Relaxed structures: Pa-3 ZnSe2(110) on Pnma LaYO3(001)

1 cell of ZnSe2(110) on 1 of LaYO3(001), with [001] along [100]; the film is strained by −3.3% and −4.4% in the plane and +3.2% along its normal. The learned potential PET-MAD placed the film on the substrate, for up to three pairs of terminations. DFT then relaxed up to 6 Å on each side of the interface, with the rest of the substrate held and the rest of the film rigid, and the same atoms of each slab alone.

The strained slab of Pa-3 ZnSe2(110) alone (40 Se and 20 Zn atoms), relaxed in r2SCAN+rVV10:
60
Lattice="6.0746 0 0 0 8.4871 0 0 0 35.84" pbc="T T F"
Se 1.933 0.033 6.517
Se 1.74 3.353 7.36
Se 0.201 5.196 7.456
Zn 3.913 0.082 7.898
Zn 3.953 4.299 8.019
Se 0.333 0.111 8.307
Se 3.284 6.435 9.015
Zn 1.07 2.247 9.602
Zn 0.804 6.314 9.688
Se 3.358 1.196 10.022
Se 4.744 3.083 9.98
Se 4.698 6.405 10.914
Se 1.645 4.278 11.2
Se 0.343 1.008 12.167
Zn 3.985 4.295 12.242
Se 1.608 7.527 12.163
Zn 4.033 0.006 12.289
Se 0.294 4.273 13.15
Se 3.331 2.141 13.507
Zn 0.974 2.139 14.467
Se 3.35 5.431 14.473
Zn 0.978 6.39 14.475
Se 4.68 7.347 14.474
Se 4.697 2.151 15.438
Se 1.66 0.018 15.8
Zn 4.016 0.024 16.762
Se 1.64 3.307 16.757
Zn 4.012 4.267 16.766
Se 0.308 5.221 16.763
Se 0.294 0.029 17.731
Se 3.331 6.384 18.088
Zn 0.974 6.382 19.048
Se 3.35 1.187 19.054
Zn 0.978 2.147 19.055
Se 4.68 3.103 19.055
Se 4.697 6.394 20.019
Se 1.66 4.262 20.381
Zn 4.012 0.024 21.347
Se 0.308 0.978 21.344
Zn 4.016 4.267 21.343
Se 1.64 7.55 21.338
Se 0.294 4.273 22.312
Se 3.331 2.141 22.669
Zn 0.974 2.139 23.629
Se 3.35 5.431 23.635
Zn 0.978 6.39 23.636
Se 4.68 7.347 23.636
Se 4.684 2.136 24.618
Se 1.663 0.016 24.9
Se 1.708 3.338 25.848
Se 0.317 5.213 25.825
Zn 3.853 0.077 26.115
Zn 4.096 4.178 26.191
Se 0.253 8.457 26.807
Se 3.406 6.314 27.514
Zn 0.915 2.111 27.827
Zn 0.914 6.345 27.942
Se 3.23 1.233 28.351
Se 4.775 3.056 28.427
Se 5.001 6.468 29.295
